Relaxed structures: amorphous Al42Y25Si20B13 oxide

A learned potential made each cell by melting and quenching, and DFT then relaxed it at 0 K.

A cell of the glass, with its volume free (Al16B5O61Si8Y9), relaxed in r2SCAN+rVV10:
99
Lattice="10.662 0 0 0 10.662 0 0 0 10.662" pbc="T T T"
O 2.727 2.55 0.116
O 6.698 2.668 0.075
O 0.219 8.816 0.13
Si 0.538 5.596 0.154
O 3.238 8.964 0.247
O 5.029 1.086 0.396
O 9.999 0.882 0.486
B 6.341 1.378 0.497
Al 4.76 8.144 0.629
O 7.323 0.541 0.896
O 10.069 6.359 0.945
Y 2.831 0.384 0.989
O 0.749 4.189 0.995
Al 8.338 5.995 1.058
O 7.574 7.533 1.08
Si 2.188 3.452 1.322
Al 4.783 5.122 1.352
Si 8.833 0.667 1.532
O 3.139 4.666 1.793
O 4.973 6.815 1.83
O 5.553 9.338 1.769
Al 7.323 8.839 2.15
O 8.8 9.835 2.244
Y 0.176 8.636 2.29
O 1.177 10.552 2.28
O 5.644 4.213 2.512
O 8.407 4.91 2.494
O 8.9 1.845 2.646
O 1.865 2.668 2.706
O 2.172 7.942 2.792
O 3.692 0.296 3.077
Y 10.195 3.613 3.139
Si 4.992 10.041 3.219
Al 7.032 4.464 3.505
O 0.989 5.414 3.63
Al 5.5 7.032 3.654
O 7 8.093 3.724
O 6.305 0.088 3.766
O 10.074 7.323 3.964
O 4.472 8.649 4.03
Y 3.016 4.334 4.07
Si 2.98 7.779 4.135
Y 1.532 0.681 4.221
B 10.606 6.103 4.152
O 3.845 6.366 4.287
Y 7.903 1.237 4.526
O 6.502 5.827 4.58
O 10.1 10.529 4.561
O 7.54 3.331 4.766
O 0.319 2.501 4.852
O 9.753 5.239 4.925
O 4.708 3.315 5.128
O 2.133 8.154 5.426
Y 8.201 7.436 5.45
O 2.761 2.078 5.606
B 4.15 2.182 5.639
B 9.63 10.048 5.725
O 4.952 1.145 6.103
O 8.498 0.021 6.263
Al 1.172 2.935 6.31
O 2.166 4.45 6.315
O 10.027 8.855 6.286
Y 6.272 4.454 6.469
Si 9.734 5.213 6.574
O 1.524 10.528 6.649
Al 1.125 8.807 6.671
O 8.216 5.618 6.875
O 10.219 3.74 7.023
O 0.126 6.328 7.057
B 3.073 4.649 7.321
O 7.248 8.484 7.301
O 4.593 9.283 7.271
O 5.419 6.322 7.438
Si 4.924 0.181 7.45
O 4.146 3.901 7.65
Al 7.848 10.085 7.825
Al 5.659 8.021 7.871
O 1.202 2.293 8.042
Al 2 0.694 8.103
O 6.365 0.356 8.176
O 2.893 5.752 8.162
O 1.532 8.148 8.274
O 3.748 0.925 8.354
O 6.674 3.53 8.425
Al 1.244 6.387 8.41
Al 10.53 3.298 8.71
Al 4.566 5.949 8.944
O 9.165 10.17 8.863
O 0.35 4.934 9.292
Y 4.717 2.717 9.489
O 9.078 2.858 9.457
O 5.095 7.572 9.599
O 1.483 10.556 9.578
Si 7.665 3.576 9.718
Al 1.77 8.57 10.003
Al 10.383 10.305 10.006
O 4.715 4.851 10.28
O 1.674 6.654 10.292
O 7.834 5.02 10.373

A cell of the glass, with its volume free (Al17B5O64Si8Y10), relaxed in r2SCAN+rVV10:
104
Lattice="10.9906 0 0 0 10.9906 0 0 0 10.9906" pbc="T T T"
Si 6.666 1.427 0.063
O 5.943 10.926 0.15
O 10.569 0.522 0.508
O 2.588 6.968 0.506
Al 2.236 1.504 0.665
O 8.068 0.973 0.798
Si 9.548 1.708 0.772
Al 2.417 9.053 0.857
O 6.039 2.566 0.95
O 1.994 10.803 1.063
O 0.705 8.709 1.211
Y 0.523 6.554 1.517
Y 4.863 7.067 1.565
Y 8.008 6.027 1.697
Y 7.312 9.888 1.671
Al 0.214 10.379 1.693
O 10.11 4.817 1.8
O 6.81 7.861 1.775
O 5.979 5.332 1.956
O 2.803 2.443 2.053
O 9.767 2.45 2.216
O 9.502 9.737 2.316
B 9.441 3.792 2.37
O 3.3 8.649 2.398
O 9.651 7.348 2.57
Y 6.1 3.459 2.887
B 9.341 8.586 3.032
O 8.261 4.075 3.055
O 0.453 0.31 3.178
O 5.841 10.44 3.163
Si 3.115 2.564 3.605
O 1.564 6.896 3.577
O 4.144 6.732 3.801
Si 2.929 7.856 3.771
O 3.926 3.94 3.964
O 4.083 1.346 4.21
O 6.677 1.694 4.172
O 8.624 8.746 4.224
Si 5.557 0.498 4.31
Si 0.745 1.091 4.501
O 1.718 2.486 4.452
Al 4.589 5.364 4.831
O 10.622 5.435 4.774
O 6.211 4.749 5.083
O 2.611 8.625 5.128
Al 0.888 6.572 5.195
O 10.49 1.817 5.262
B 9.419 5.376 5.315
Y 8.343 2.166 5.431
O 8.443 6.355 5.421
O 1.623 0.155 5.482
O 6.387 7.859 5.476
Si 7.978 7.946 5.46
O 5.497 10.975 5.86
O 9.007 4.264 6.004
O 0.36 7.923 6.183
Al 1.389 9.533 6.242
O 1.697 5.481 6.32
O 4.283 6.108 6.449
Al 7.3 4.866 6.471
Y 0.552 3.43 6.562
O 8.31 0.553 6.728
Y 3.496 0.785 6.723
Al 5.628 7.194 6.894
O 8.456 8.569 6.888
O 10.794 10.075 7.118
O 7.221 3.26 7.269
O 2.242 2.511 7.417
Al 10.169 8.388 7.441
Al 2.842 6.062 7.473
O 2.577 9.917 7.488
Al 9.785 0.396 7.71
O 6.706 6.02 7.722
Y 6.699 10.357 7.665
O 4.845 2.298 7.774
O 5.355 8.494 7.959
O 10.528 1.937 8.089
O 9.833 6.514 8.201
Si 6.197 2.843 8.443
O 2.895 7.521 8.49
Al 3.749 9.117 8.508
O 4.68 10.765 8.603
O 0.029 4.446 8.698
O 2.908 5.154 8.994
B 10.554 5.672 9.064
O 8.783 10.678 9.071
Y 3.272 3.061 9.215
O 10.126 8.698 9.227
O 6.817 1.68 9.432
O 5.761 4.082 9.388
Al 6.36 5.732 9.517
Al 10.884 2.848 9.563
B 9.122 9.547 9.714
Al 9.155 7.256 9.889
Al 3.301 6.585 9.958
O 5.022 6.566 10.3
Al 4.395 10.88 10.325
O 7.846 6.148 10.372
O 10.589 6.201 10.369
O 3.57 9.304 10.432
O 1.383 2.565 10.467
O 3.669 1.405 10.616
O 9.506 2.815 10.607
O 8.375 8.834 10.625

A cell of the glass, with its volume free (Al15B5O59Si7Y10), relaxed in r2SCAN+rVV10:
96
Lattice="10.6115 0 0 0 10.6115 0 0 0 10.6115" pbc="T T T"
O 0.135 7.747 0.104
O 2.914 8.45 0.164
O 0.416 0.671 0.424
O 6.081 1.378 0.353
B 6.944 2.435 0.565
O 5.168 9.122 0.647
Y 8.859 8.426 0.71
O 8.845 5.896 1.082
Si 2.825 5.357 1.206
O 8.015 2.568 1.303
Al 5.458 0.09 1.44
O 1.18 5.63 1.377
Y 2.247 1.776 1.457
B 0.01 0.348 1.869
O 3.972 0.701 2.045
O 2.995 3.888 1.953
O 3.577 6.525 2.041
Y 5.762 7.152 2.138
O 9.403 10.195 2.052
O 7.442 8.459 2.242
O 1.252 10.248 2.302
O 0.056 1.679 2.422
Al 9.086 2.293 2.712
Al 8.584 5.345 2.741
Al 0.714 6.131 2.987
O 6.266 10.585 2.972
O 6.911 5.512 3.225
Al 7.961 10.047 3.247
O 9.242 3.859 3.442
O 1.276 7.745 3.438
Si 1.591 9.372 3.604
Al 2.989 3.947 3.748
O 9.738 6.307 3.699
O 2.636 2.139 3.817
O 8.378 1.208 3.914
O 6.039 2.843 4.039
O 4.283 5.079 4.005
O 3.145 9.356 4.027
O 1.569 5.002 4.056
Y 4.485 0.566 4.204
O 5.289 7.645 4.234
Al 5.881 4.538 4.268
Y 3.278 6.991 4.408
O 8.175 9.057 4.706
O 0.605 9.741 4.841
Al 7.363 2.175 4.976
Y 9.958 7.942 5.277
Si 2.281 2.177 5.455
Y 10.352 4.331 5.583
O 0.704 2.361 5.691
O 3.32 3.421 5.651
Y 6.703 7.967 5.734
O 6.342 0.982 5.777
O 8.183 3.427 6.009
O 2.833 0.819 6.093
O 5.836 4.799 6.097
O 0.895 6.551 6.162
O 8.162 6.366 6.29
O 4.955 9.704 6.595
O 3.337 5.898 6.746
Y 0.833 0.069 6.841
Al 4.221 4.388 6.814
Al 7.466 4.825 6.806
O 2.836 8.27 7.046
Si 6.114 0.204 7.153
O 9.925 9.001 7.174
Si 2.056 6.756 7.251
O 7.266 9.732 7.454
Si 4.289 8.679 7.684
O 1.86 3.709 7.805
O 5.414 7.472 7.833
O 10.167 4.45 8.001
O 5.705 1.156 8.33
Al 8.65 9.149 8.31
O 10.504 1.316 8.366
O 4.465 3.672 8.392
B 0.667 3.814 8.488
O 7.066 5.1 8.576
O 1.519 6.825 8.762
Al 6.587 6.848 8.981
O 1.149 9.819 9.006
O 4.235 9.424 9.094
O 8.001 7.774 9.242
Al 2.814 3.714 9.348
Al 5.033 2.27 9.455
Si 10.585 0.263 9.559
O 9.154 10.073 9.715
B 6.518 4.782 9.846
Al 1.484 8.288 9.815
O 0.914 3.712 9.883
O 3.409 2.223 10.16
Y 10.395 5.634 10.185
O 6.414 3.468 10.269
O 3.204 5.167 10.281
B 4.069 8.985 10.42
O 6.104 5.933 10.469

A cell of the glass, with its volume free (Al16B5O61Si8Y9), relaxed in r2SCAN+rVV10:
99
Lattice="10.5777 0 0 0 10.5777 0 0 0 10.5777" pbc="T T T"
O 0.123 4.263 0.062
Y 1.59 6.479 0.201
Al 1.697 2.953 0.27
O 5.332 6.281 0.448
O 3.135 1.93 0.529
B 7.577 9.383 0.56
O 2.529 4.434 0.906
Si 6.232 4.928 0.917
O 6.401 8.751 1.033
B 10.075 4.861 1.137
O 6.141 0.907 1.294
O 10.237 6.195 1.317
O 3.946 9.807 1.263
O 8.606 9.589 1.363
O 0.769 2.145 1.561
O 7.356 5.849 1.672
O 5.619 3.679 1.769
Y 2.276 0.566 2.041
O 9.441 4.132 2.108
Al 6.183 7.197 2.073
B 2.576 4.794 2.223
Al 5.414 10.108 2.173
O 2.411 6.108 2.483
O 8.604 1.563 2.627
Al 10.029 2.551 2.622
O 0.163 10.366 2.717
Al 8.858 10.421 2.903
O 5.052 6.157 3.033
O 1.999 8.928 2.952
B 0.654 9.113 3.009
Y 6.486 2.074 3.078
O 2.578 3.789 3.221
O 4.401 0.736 3.297
Y 9.092 6.233 3.257
O 5.06 8.693 3.367
O 7.317 7.653 3.518
O 10.324 8.165 3.45
O 6.909 10.233 3.499
Y 3.335 7.411 3.96
B 3.311 3.129 4.13
O 7.102 4.312 4.132
Al 5.451 5.063 4.308
O 0.202 5.342 4.277
Si 6.472 8.821 4.267
O 10.431 2.676 4.368
O 4.581 3.479 4.466
O 2.691 2.004 4.831
O 9.076 10.164 4.759
Al 3.914 0.592 4.958
Al 9.847 8.602 5.113
Si 10.504 4.095 5.178
O 7.909 1.97 5.278
Si 7.639 3.542 5.462
O 4.829 6.11 5.606
O 9.139 7.128 5.592
O 3.146 9.78 5.631
Al 9.25 0.927 5.892
O 6.213 8.655 5.852
O 0.588 9.252 5.948
O 9.018 4.218 5.966
O 5.142 1.023 6.089
O 2.456 7.364 6.145
O 1.069 3.983 6.363
Al 1.87 2.413 6.462
O 6.404 3.704 6.509
Si 2.043 8.907 6.454
O 0.337 1.404 6.742
Al 5.119 2.538 6.989
Al 5.721 6.968 6.966
O 3.423 3.044 7.128
Y 2.9 5.373 7.142
O 7.23 6.18 7.324
Al 8.863 6.791 7.283
O 8.418 0.287 7.442
Y 5.975 10.277 7.76
O 9.082 8.374 7.987
O 1.999 9.342 8.029
O 4.641 5.912 8.232
Y 7.656 4.229 8.349
O 9.532 5.534 8.308
O 5.618 8.181 8.329
O 5.96 1.994 8.417
Al 10.527 1.666 8.476
O 9.411 2.962 8.567
Si 8.854 9.788 8.602
Al 0.154 4.348 8.837
O 1.641 5.395 8.831
O 1.276 2.633 9.084
O 10.325 10.508 9.095
Si 1.033 9.396 9.337
O 4.493 10.507 9.352
Al 4.872 7.082 9.507
O 7.675 9.794 9.745
O 0.449 8.08 9.917
O 6.601 4.131 10.149
O 3.44 7.979 10.06
Si 3.58 9.606 10.301
O 1.998 10.165 10.397
Y 5.157 2.141 10.457

A cell of the glass, with its volume free (Al17B5O62Si7Y10), relaxed in r2SCAN+rVV10:
101
Lattice="10.7363 0 0 0 10.7363 0 0 0 10.7363" pbc="T T T"
Al 7.892 8.87 0.139
O 9.372 9.8 0.365
O 6.88 10.281 0.56
O 7.835 4.896 0.675
O 3.53 5.883 0.711
Al 2.63 10.115 0.803
Al 0.033 3.567 0.932
Y 5.865 5.915 0.917
O 1.675 4.168 0.988
O 7.615 7.585 1.353
O 2.46 8.47 1.376
O 4.419 10.499 1.45
Y 8.365 0.887 1.586
O 0.037 1.948 1.642
Y 0.223 9.002 1.754
Al 3.23 7.11 2.044
O 1.729 0.048 2.341
O 5.902 4.102 2.273
Al 8.401 4.504 2.298
O 10.155 4.499 2.313
O 6.118 1.581 2.393
B 8.327 7.117 2.424
O 4.852 6.819 2.651
Si 5.299 0.201 2.772
Si 1.096 1.458 2.83
O 9.547 7.566 2.836
B 6.423 2.947 2.958
O 7.939 2.941 2.995
O 7.794 5.999 3.128
O 9.446 10.315 3.077
O 2.199 2.544 3.3
Y 1.569 4.611 3.279
O 1.954 6.764 3.284
O 6.201 9.904 3.588
O 4.118 0.652 3.855
O 0.219 1.273 4.217
Y 5.706 5.454 4.198
O 5.992 3.102 4.391
Si 9.934 0.063 4.526
O 3.546 4.742 4.471
B 3.27 10.569 4.616
O 3.381 9.259 4.761
Y 10.291 7.195 4.91
Y 3.938 2.641 5.108
O 0.518 5.199 5.186
Y 3.02 6.825 5.312
O 10.566 9.522 5.346
O 2.537 0.728 5.44
O 5.129 7.103 5.432
O 8.838 0.657 5.581
Y 5.581 9.166 5.599
Y 7.48 2.438 5.925
O 8.731 6.663 6.237
O 5.718 1.252 6.317
O 1.249 7.713 6.329
O 9.414 4.053 6.642
Si 0.295 4.541 6.668
O 6.964 4.737 6.702
B 2.485 0.733 6.822
O 7.513 9.399 6.877
O 1.359 3.39 7.015
Al 0.623 9.244 6.998
O 4.546 3.772 7.094
Si 8.435 5.36 7.112
O 2.705 5.626 7.195
Al 8.694 10.65 7.234
O 4.295 9.907 7.411
O 3.257 1.66 7.472
O 1.789 10.518 7.467
Al 4.835 0.798 7.749
Al 2.906 3.944 7.768
O 0.169 5.77 7.78
O 6.081 7.843 7.77
O 8.051 1.356 7.916
B 7.199 8.619 7.981
O 10.024 9.862 8.032
Al 5.773 4.514 8.06
Al 1.796 6.801 8.137
O 3.527 7.66 8.525
Al 2.921 9.399 8.534
O 1.266 8.487 8.609
O 8.528 5.46 8.748
Si 5.063 7.401 8.973
O 6.755 3.456 9.065
O 7.823 8.729 9.141
O 5.421 5.826 9.221
O 5.679 0.762 9.312
Al 7.146 1.736 9.349
O 3.127 3.973 9.503
Al 10.308 5.915 9.529
Al 10.572 9.189 9.686
O 1.472 5.999 9.797
Al 8.282 4.015 9.988
O 3.529 10.175 9.974
O 10.099 4.215 10.188
O 10.075 7.521 10.218
O 5.418 8.244 10.322
O 8.272 2.238 10.603
Si 2.491 4.983 10.573
Al 5.245 10.136 10.58
O 1.035 10.029 10.692

A cell of the glass, with its volume free (Al16B5O61Si8Y9), relaxed in r2SCAN+rVV10:
99
Lattice="10.6467 0 0 0 10.6467 0 0 0 10.6467" pbc="T T T"
O 0.849 1.704 0.295
Al 7.22 1.444 0.351
Al 8.577 9.207 0.417
Si 0.542 3.211 0.82
Si 4.128 2.05 0.936
B 10.281 6.526 0.98
O 5.562 1.364 1.155
O 1.93 3.971 1.159
O 9.087 5.943 1.188
O 10.001 9.685 1.233
B 3.185 4.436 1.305
O 4.266 3.599 1.424
O 3.533 5.769 1.359
O 2.068 8.517 1.51
Al 5.996 8.552 1.586
O 3.016 1.334 1.829
O 7.702 8.693 1.866
O 10.077 3.273 2.027
Y 1.159 10.551 2.014
O 7.7 1.421 2.111
O 0.465 6.232 2.125
O 5.727 7.105 2.573
O 5.233 9.777 2.566
Al 9.641 5.102 2.701
Al 1.513 7.451 2.81
Al 6.166 0.657 2.896
Al 9.179 1.956 2.899
Al 4.286 6.168 2.932
O 10.237 0.674 3.357
O 7.958 5.156 3.477
Al 3.174 1.585 3.613
Y 8.979 9.445 3.57
O 3.026 7.118 3.668
O 0.517 8.459 3.84
O 2.366 3.101 3.923
O 2.438 0.038 3.972
O 4.891 1.42 3.97
Al 6.813 6.613 3.965
O 10.642 4.636 4.101
O 5.296 5.259 4.078
Y 3.895 9.134 4.206
O 7.204 0.033 4.281
O 8.838 2.571 4.483
O 8.33 7.376 4.686
Si 1.205 3.874 4.807
Al 8.036 4.033 4.843
B 5.35 4.274 5.048
O 6.39 3.427 5.115
O 5.814 7.717 5.239
Al 0.443 8.621 5.606
O 1.991 4.914 5.777
O 9.902 9.86 5.756
Y 6.069 0.978 5.885
O 0.789 2.669 5.881
Y 9.729 1.296 6.082
O 4.414 4.308 6.056
O 8.612 5.057 6.115
Si 8.832 6.664 6.103
O 4.614 9.792 6.165
O 10.399 7.109 6.341
O 1.995 8.509 6.427
Si 5.681 8.541 6.654
O 7.717 1.847 6.99
Y 2.469 3.078 7.293
Y 1.822 6.403 7.277
O 7.806 7.174 7.277
O 4.605 2.006 7.445
B 4.842 4.548 7.367
O 6.712 9.515 7.484
O 6.121 4.389 7.712
O 4.772 7.79 7.791
Y 3.07 9.567 8.046
O 2.094 1.039 8.059
Al 7.208 3.119 8.059
O 0.825 4.55 8.092
O 3.792 4.93 8.199
O 8.951 3.429 8.55
O 10.134 1.345 8.558
O 9.345 5.986 8.838
Si 10.103 4.608 8.911
Si 7.96 6.839 8.887
Si 4.912 1.533 8.951
O 4.933 10.572 9.085
B 9.285 2.156 9.238
O 2.557 7.533 9.233
Al 6.431 9.459 9.302
Al 0.976 0.811 9.385
O 6.373 2.194 9.417
O 6.717 6.108 9.545
O 8.125 8.303 9.591
Y 4.651 6.572 9.688
O 1.463 9.859 9.819
O 3.785 2.124 9.989
O 8.772 2.035 10.434
O 10.54 4.155 10.369
O 7.404 10.44 10.428
Al 1.517 8.24 10.493
O 5.506 8.432 10.547
O 0.093 7.266 10.607
